Relaxed structures from a DFT study of Si2H6 adsorbed on Si-terminated IrSi(011) (axes b < a < c)

They can include metastable forms and reference structures, such as a clean host or a free molecule. Learned potentials proposed many of the starting structures, and made any amorphous part.

A slab (H6Ir48Si50), relaxed in rev-vdW-DF2 with the first 48 atoms held:
104
Lattice="13.176 0 0 -5.5698 11.9409 0 0 0 25" pbc="T T F"
Si 6.923 2.416 6
Si -0.296 2.818 6
Si 2.237 5.401 6
Si 8.194 5.803 6
Si -2.449 8.386 6
Si 3.507 8.788 6
Si 6.04 11.371 6
Si -1.179 11.774 6
Ir 0.398 0.6 6.788
Ir 4.62 2.107 6.788
Ir 8.888 3.585 6.788
Ir -0.066 5.092 6.788
Ir 4.201 6.571 6.788
Ir 8.423 8.078 6.788
Ir -0.485 9.556 6.788
Ir 3.737 11.063 6.788
Ir 6.696 0.194 7.05
Ir 10.963 1.672 7.05
Ir 2.009 3.179 7.05
Ir 6.277 4.657 7.05
Ir -2.677 6.164 7.05
Ir 1.59 7.643 7.05
Ir 5.812 9.15 7.05
Ir -3.096 10.628 7.05
Si 2.703 0.961 7.837
Si 8.66 1.364 7.837
Si 11.193 3.947 7.837
Si 3.973 4.349 7.837
Si 6.506 6.932 7.837
Si -0.713 7.334 7.837
Si 1.82 9.917 7.837
Si 7.777 10.319 7.837
Si 12.434 0.724 8.916
Si 5.215 1.126 8.916
Si 7.747 3.709 8.916
Si 0.528 4.111 8.916
Si 3.061 6.694 8.916
Si 9.018 7.096 8.916
Si -1.625 9.68 8.916
Si 4.331 10.082 8.916
Ir 10.131 0.415 9.704
Ir 1.222 1.894 9.704
Ir 5.444 3.401 9.704
Ir 9.712 4.879 9.704
Ir 0.758 6.386 9.704
Ir 5.025 7.864 9.704
Ir -3.929 9.371 9.704
Ir 0.339 10.849 9.704
Ir 7.536 1.515 9.931
Ir -1.385 2.978 9.909
Ir 2.847 4.5 9.923
Ir 7.117 5.972 9.916
Ir -1.843 7.471 9.943
Ir 2.429 8.955 9.923
Ir 6.646 10.454 9.913
Ir -2.256 11.938 9.92
Si 3.519 2.28 10.737
Si -1.166 5.253 10.732
Si 4.837 5.638 10.749
Si 0.144 8.625 10.742
Si -4.557 11.611 10.736
Si 9.473 2.677 10.791
Si 7.329 8.231 10.777
Si 2.624 11.234 10.75
Si 8.594 5.114 11.85
Si 0.094 2.144 11.868
Si 6.174 2.513 11.867
Si 1.45 5.493 11.883
Si 3.917 8.101 11.872
Si -3.259 8.462 11.867
Si -0.761 11.098 11.876
Si 5.257 11.416 11.856
Ir 10.934 1.862 12.546
Ir 6.851 0.296 12.604
Ir 2.155 3.269 12.582
Ir 6.318 4.827 12.619
Ir 1.616 7.824 12.611
Ir 5.986 9.204 12.583
Ir -3.088 10.806 12.578
Ir -2.562 6.25 12.693
Ir 4.208 1.35 12.79
Ir -0.496 4.333 12.796
Ir 3.695 5.857 12.796
Ir -1.003 8.851 12.78
Ir 3.31 10.284 12.809
Ir 7.472 11.838 12.79
Ir 8.002 7.305 13.078
Ir 8.325 2.878 13.218
Si 9.14 0.6 13.42
Si 1.856 1.058 13.394
Si 4.405 3.628 13.408
Si 10.389 4.019 13.448
Si -0.266 6.618 13.413
Si 0.968 10.013 13.431
Si 8.207 9.638 13.457
Si 5.598 7.057 13.554
H 9.467 6.793 13.976
H 7.594 2.144 14.512
Si 7.46 3.954 15.249
Si 7.377 6.313 15.171
H 5.772 6.672 15.267
H 6.116 3.51 15.764
H 8.411 3.634 16.374
H 7.785 7.107 16.384

A slab (H6Ir48Si50), relaxed in rev-vdW-DF2 with the first 48 atoms held:
104
Lattice="13.176 0 0 -5.5698 11.9409 0 0 0 25" pbc="T T F"
Si 6.923 2.416 6
Si -0.296 2.818 6
Si 2.237 5.401 6
Si 8.194 5.803 6
Si -2.449 8.386 6
Si 3.507 8.788 6
Si 6.04 11.371 6
Si -1.179 11.774 6
Ir 0.398 0.6 6.788
Ir 4.62 2.107 6.788
Ir 8.888 3.585 6.788
Ir -0.066 5.092 6.788
Ir 4.201 6.571 6.788
Ir 8.423 8.078 6.788
Ir -0.485 9.556 6.788
Ir 3.737 11.063 6.788
Ir 6.696 0.194 7.05
Ir 10.963 1.672 7.05
Ir 2.009 3.179 7.05
Ir 6.277 4.657 7.05
Ir -2.677 6.164 7.05
Ir 1.59 7.643 7.05
Ir 5.812 9.15 7.05
Ir -3.096 10.628 7.05
Si 2.703 0.961 7.837
Si 8.66 1.364 7.837
Si 11.193 3.947 7.837
Si 3.973 4.349 7.837
Si 6.506 6.932 7.837
Si -0.713 7.334 7.837
Si 1.82 9.917 7.837
Si 7.777 10.319 7.837
Si 12.434 0.724 8.916
Si 5.215 1.126 8.916
Si 7.747 3.709 8.916
Si 0.528 4.111 8.916
Si 3.061 6.694 8.916
Si 9.018 7.096 8.916
Si -1.625 9.68 8.916
Si 4.331 10.082 8.916
Ir 10.131 0.415 9.704
Ir 1.222 1.894 9.704
Ir 5.444 3.401 9.704
Ir 9.712 4.879 9.704
Ir 0.758 6.386 9.704
Ir 5.025 7.864 9.704
Ir -3.929 9.371 9.704
Ir 0.339 10.849 9.704
Ir 3.313 0.002 9.917
Ir 7.53 1.501 9.943
Ir -1.374 2.985 9.924
Ir 2.843 4.483 9.914
Ir 7.116 5.968 9.92
Ir -1.836 7.486 9.932
Ir 2.418 8.949 9.909
Ir 6.651 10.47 9.923
Si 9.518 2.654 10.742
Si 4.816 5.64 10.736
Si 7.322 8.251 10.737
Si 2.638 11.223 10.731
Si -4.536 11.609 10.75
Si 3.526 2.261 10.777
Si -1.179 5.263 10.751
Si 0.102 8.647 10.789
Si 0.114 2.13 11.872
Si 6.114 2.491 11.866
Si 8.612 5.127 11.876
Si 1.454 5.444 11.856
Si 3.898 8.114 11.868
Si -3.2 8.483 11.866
Si -0.779 11.083 11.85
Si 5.255 11.463 11.883
Ir 1.561 7.833 12.544
Ir 10.989 1.854 12.611
Ir 2.183 3.232 12.585
Ir 6.285 4.835 12.578
Ir -2.522 6.265 12.606
Ir 5.959 9.239 12.583
Ir -3.054 10.796 12.62
Ir 6.811 0.279 12.69
Ir 8.37 2.88 12.78
Ir -0.493 4.314 12.81
Ir 3.669 5.867 12.79
Ir 8.012 7.32 12.79
Ir 3.308 10.303 12.795
Ir 7.499 11.827 12.798
Ir 4.199 1.332 13.075
Ir -1.049 8.844 13.217
Si 9.108 0.647 13.413
Si 10.34 4.042 13.432
Si -0.231 6.569 13.422
Si 5.659 7.028 13.395
Si 8.209 9.598 13.408
Si 1.017 9.989 13.447
Si 4.405 3.667 13.456
Si 1.796 1.086 13.555
H 5.667 0.83 13.972
H -1.813 8.113 14.492
Si 3.58 0.342 15.17
Si -1.911 9.921 15.248
H 1.975 0.701 15.271
H -3.256 9.478 15.763
H 3.994 1.137 16.381
H -0.963 9.594 16.374

A slab (H6Ir48Si50), relaxed in rev-vdW-DF2 with the first 48 atoms held:
104
Lattice="13.176 0 0 -5.5698 11.9409 0 0 0 25" pbc="T T F"
Si 6.923 2.416 6
Si -0.296 2.818 6
Si 2.237 5.401 6
Si 8.194 5.803 6
Si -2.449 8.386 6
Si 3.507 8.788 6
Si 6.04 11.371 6
Si -1.179 11.774 6
Ir 0.398 0.6 6.788
Ir 4.62 2.107 6.788
Ir 8.888 3.585 6.788
Ir -0.066 5.092 6.788
Ir 4.201 6.571 6.788
Ir 8.423 8.078 6.788
Ir -0.485 9.556 6.788
Ir 3.737 11.063 6.788
Ir 6.696 0.194 7.05
Ir 10.963 1.672 7.05
Ir 2.009 3.179 7.05
Ir 6.277 4.657 7.05
Ir -2.677 6.164 7.05
Ir 1.59 7.643 7.05
Ir 5.812 9.15 7.05
Ir -3.096 10.628 7.05
Si 2.703 0.961 7.837
Si 8.66 1.364 7.837
Si 11.193 3.947 7.837
Si 3.973 4.349 7.837
Si 6.506 6.932 7.837
Si -0.713 7.334 7.837
Si 1.82 9.917 7.837
Si 7.777 10.319 7.837
Si 12.434 0.724 8.916
Si 5.215 1.126 8.916
Si 7.747 3.709 8.916
Si 0.528 4.111 8.916
Si 3.061 6.694 8.916
Si 9.018 7.096 8.916
Si -1.625 9.68 8.916
Si 4.331 10.082 8.916
Ir 10.131 0.415 9.704
Ir 1.222 1.894 9.704
Ir 5.444 3.401 9.704
Ir 9.712 4.879 9.704
Ir 0.758 6.386 9.704
Ir 5.025 7.864 9.704
Ir -3.929 9.371 9.704
Ir 0.339 10.849 9.704
Ir 7.526 1.506 9.908
Ir -1.377 2.98 9.912
Ir 2.841 4.482 9.915
Ir 7.116 5.966 9.913
Ir -1.849 7.474 9.912
Ir 2.429 8.951 9.911
Ir 6.639 10.459 9.911
Ir -2.263 11.928 9.904
Si 9.505 2.655 10.749
Si 4.816 5.641 10.743
Si 0.131 8.629 10.742
Si 2.631 11.234 10.747
Si -4.552 11.61 10.737
Si 3.532 2.251 10.794
Si -1.172 5.259 10.752
Si 7.317 8.247 10.752
Si 0.122 2.177 11.876
Si 6.146 2.522 11.887
Si 8.617 5.158 11.883
Si 1.467 5.504 11.878
Si 3.933 8.149 11.88
Si -3.22 8.498 11.881
Si -0.767 11.15 11.877
Si 5.266 11.483 11.88
Ir 6.875 0.315 12.593
Ir 10.996 1.881 12.599
Ir 2.185 3.3 12.614
Ir 6.307 4.866 12.591
Ir -2.506 6.287 12.602
Ir 1.62 7.849 12.588
Ir 5.986 9.274 12.608
Ir -3.064 10.841 12.597
Ir 8.387 2.914 12.813
Ir -0.47 4.359 12.821
Ir 3.7 5.909 12.809
Ir 8.023 7.346 12.819
Ir -0.985 8.888 12.804
Ir 3.338 10.33 12.815
Ir 7.501 11.862 12.792
Ir 4.229 1.381 12.942
Si 9.12 0.676 13.422
Si 1.853 1.094 13.409
Si 4.42 3.699 13.422
Si 10.369 4.072 13.418
Si -0.255 6.647 13.416
Si 5.685 7.06 13.41
Si 8.238 9.633 13.429
Si 1.002 10.04 13.391
H 4.693 1.027 14.801
H 1.511 1.191 15.621
H -0.779 10.643 15.617
Si 4.424 0.093 16.009
Si 2.181 0.315 16.667
H -4.134 10.965 16.687
H 5.347 0.582 17.081
H 2.049 1.009 17.983

A slab (H6Ir48Si50), relaxed in rev-vdW-DF2 with the first 48 atoms held:
104
Lattice="13.176 0 0 -5.5698 11.9409 0 0 0 25" pbc="T T F"
Si 6.923 2.416 6
Si -0.296 2.818 6
Si 2.237 5.401 6
Si 8.194 5.803 6
Si -2.449 8.386 6
Si 3.507 8.788 6
Si 6.04 11.371 6
Si -1.179 11.774 6
Ir 0.398 0.6 6.788
Ir 4.62 2.107 6.788
Ir 8.888 3.585 6.788
Ir -0.066 5.092 6.788
Ir 4.201 6.571 6.788
Ir 8.423 8.078 6.788
Ir -0.485 9.556 6.788
Ir 3.737 11.063 6.788
Ir 6.696 0.194 7.05
Ir 10.963 1.672 7.05
Ir 2.009 3.179 7.05
Ir 6.277 4.657 7.05
Ir -2.677 6.164 7.05
Ir 1.59 7.643 7.05
Ir 5.812 9.15 7.05
Ir -3.096 10.628 7.05
Si 2.703 0.961 7.837
Si 8.66 1.364 7.837
Si 11.193 3.947 7.837
Si 3.973 4.349 7.837
Si 6.506 6.932 7.837
Si -0.713 7.334 7.837
Si 1.82 9.917 7.837
Si 7.777 10.319 7.837
Si 12.434 0.724 8.916
Si 5.215 1.126 8.916
Si 7.747 3.709 8.916
Si 0.528 4.111 8.916
Si 3.061 6.694 8.916
Si 9.018 7.096 8.916
Si -1.625 9.68 8.916
Si 4.331 10.082 8.916
Ir 10.131 0.415 9.704
Ir 1.222 1.894 9.704
Ir 5.444 3.401 9.704
Ir 9.712 4.879 9.704
Ir 0.758 6.386 9.704
Ir 5.025 7.864 9.704
Ir -3.929 9.371 9.704
Ir 0.339 10.849 9.704
Ir 7.524 1.505 9.912
Ir -1.376 2.978 9.912
Ir 2.839 4.491 9.906
Ir 7.114 5.963 9.913
Ir -1.848 7.475 9.913
Ir 2.428 8.949 9.913
Ir 6.642 10.462 9.915
Ir -2.257 11.934 9.91
Si 3.516 2.275 10.743
Si 9.505 2.654 10.746
Si -1.171 5.259 10.748
Si 4.82 5.638 10.749
Si 7.318 8.244 10.748
Si 0.135 8.623 10.749
Si 2.63 11.23 10.746
Si -4.547 11.607 10.739
Si 0.122 2.16 11.887
Si 6.149 2.518 11.885
Si 8.609 5.145 11.883
Si 1.464 5.503 11.881
Si 3.924 8.13 11.884
Si -3.221 8.482 11.883
Si -0.765 11.11 11.883
Si 5.26 11.468 11.881
Ir 6.858 0.303 12.593
Ir 10.991 1.867 12.594
Ir 2.18 3.292 12.577
Ir 6.305 4.851 12.601
Ir -2.511 6.272 12.597
Ir 1.62 7.838 12.601
Ir 5.978 9.257 12.596
Ir -3.072 10.82 12.592
Ir 4.209 1.356 12.808
Ir 8.386 2.901 12.812
Ir -0.473 4.346 12.815
Ir 3.699 5.886 12.812
Ir 8.016 7.333 12.813
Ir -0.986 8.869 12.813
Ir 3.325 10.319 12.812
Ir 7.497 11.854 12.794
Si 9.109 0.663 13.417
Si 1.882 1.07 13.418
Si 4.419 3.643 13.42
Si 10.366 4.059 13.415
Si -0.259 6.63 13.42
Si 5.677 7.045 13.417
Si 8.232 9.617 13.415
Si 0.991 10.031 13.418
H 1.707 1.201 15.418
H 5.733 11.395 15.591
H -0.208 2.628 15.761
Si 0.521 1.472 16.356
H 7.724 10.263 16.443
Si 6.84 11.461 16.586
H 1.156 1.877 17.649
H 6.269 11.47 17.969

A slab (H6Ir48Si50), relaxed in rev-vdW-DF2 with the first 48 atoms held:
104
Lattice="13.176 0 0 -5.5698 11.9409 0 0 0 25" pbc="T T F"
Si 6.923 2.416 6
Si -0.296 2.818 6
Si 2.237 5.401 6
Si 8.194 5.803 6
Si -2.449 8.386 6
Si 3.507 8.788 6
Si 6.04 11.371 6
Si -1.179 11.774 6
Ir 0.398 0.6 6.788
Ir 4.62 2.107 6.788
Ir 8.888 3.585 6.788
Ir -0.066 5.092 6.788
Ir 4.201 6.571 6.788
Ir 8.423 8.078 6.788
Ir -0.485 9.556 6.788
Ir 3.737 11.063 6.788
Ir 6.696 0.194 7.05
Ir 10.963 1.672 7.05
Ir 2.009 3.179 7.05
Ir 6.277 4.657 7.05
Ir -2.677 6.164 7.05
Ir 1.59 7.643 7.05
Ir 5.812 9.15 7.05
Ir -3.096 10.628 7.05
Si 2.703 0.961 7.837
Si 8.66 1.364 7.837
Si 11.193 3.947 7.837
Si 3.973 4.349 7.837
Si 6.506 6.932 7.837
Si -0.713 7.334 7.837
Si 1.82 9.917 7.837
Si 7.777 10.319 7.837
Si 12.434 0.724 8.916
Si 5.215 1.126 8.916
Si 7.747 3.709 8.916
Si 0.528 4.111 8.916
Si 3.061 6.694 8.916
Si 9.018 7.096 8.916
Si -1.625 9.68 8.916
Si 4.331 10.082 8.916
Ir 10.131 0.415 9.704
Ir 1.222 1.894 9.704
Ir 5.444 3.401 9.704
Ir 9.712 4.879 9.704
Ir 0.758 6.386 9.704
Ir 5.025 7.864 9.704
Ir -3.929 9.371 9.704
Ir 0.339 10.849 9.704
Ir 7.53 1.496 9.908
Ir -1.381 2.982 9.942
Ir 2.842 4.494 9.92
Ir 7.119 5.976 9.923
Ir -1.843 7.479 9.923
Ir 2.432 8.961 9.929
Ir 6.649 10.467 9.918
Ir -2.267 11.936 9.913
Si 3.518 2.271 10.737
Si 9.498 2.657 10.732
Si -1.176 5.27 10.743
Si 4.824 5.648 10.737
Si 0.14 8.621 10.748
Si 7.308 8.261 10.751
Si 2.67 11.207 10.798
Si -4.57 11.615 10.778
Si 0.117 2.121 11.867
Si 6.15 2.489 11.868
Si 8.613 5.134 11.883
Si 1.452 5.498 11.876
Si 3.917 8.16 11.873
Si -3.241 8.471 11.872
Si -0.805 11.089 11.856
Si 5.248 11.445 11.851
Ir 6.881 0.252 12.548
Ir 2.169 3.267 12.579
Ir 6.299 4.833 12.582
Ir -2.521 6.27 12.615
Ir 1.622 7.836 12.601
Ir 5.953 9.264 12.63
Ir -3.118 10.814 12.583
Ir 10.994 1.819 12.688
Ir 4.21 1.334 12.793
Ir 8.382 2.88 12.798
Ir -0.482 4.331 12.784
Ir 3.691 5.882 12.79
Ir 7.995 7.322 12.798
Ir -1.006 8.846 12.809
Ir 7.484 11.837 13.08
Ir 3.348 10.271 13.231
Si 4.422 3.628 13.395
Si 10.357 4.053 13.413
Si -0.262 6.61 13.43
Si 5.673 7.022 13.411
Si 0.932 10.034 13.415
Si 9.067 0.675 13.451
Si 1.905 1.069 13.457
Si 8.281 9.553 13.555
H 11.965 1.002 13.976
H 2.892 9.43 14.585
Si 6.858 10.845 15.172
H 7.873 9.549 15.264
Si 4.688 9.916 15.252
H 4.84 8.506 15.755
H 4.021 10.651 16.391
H 7.409 11.553 16.382
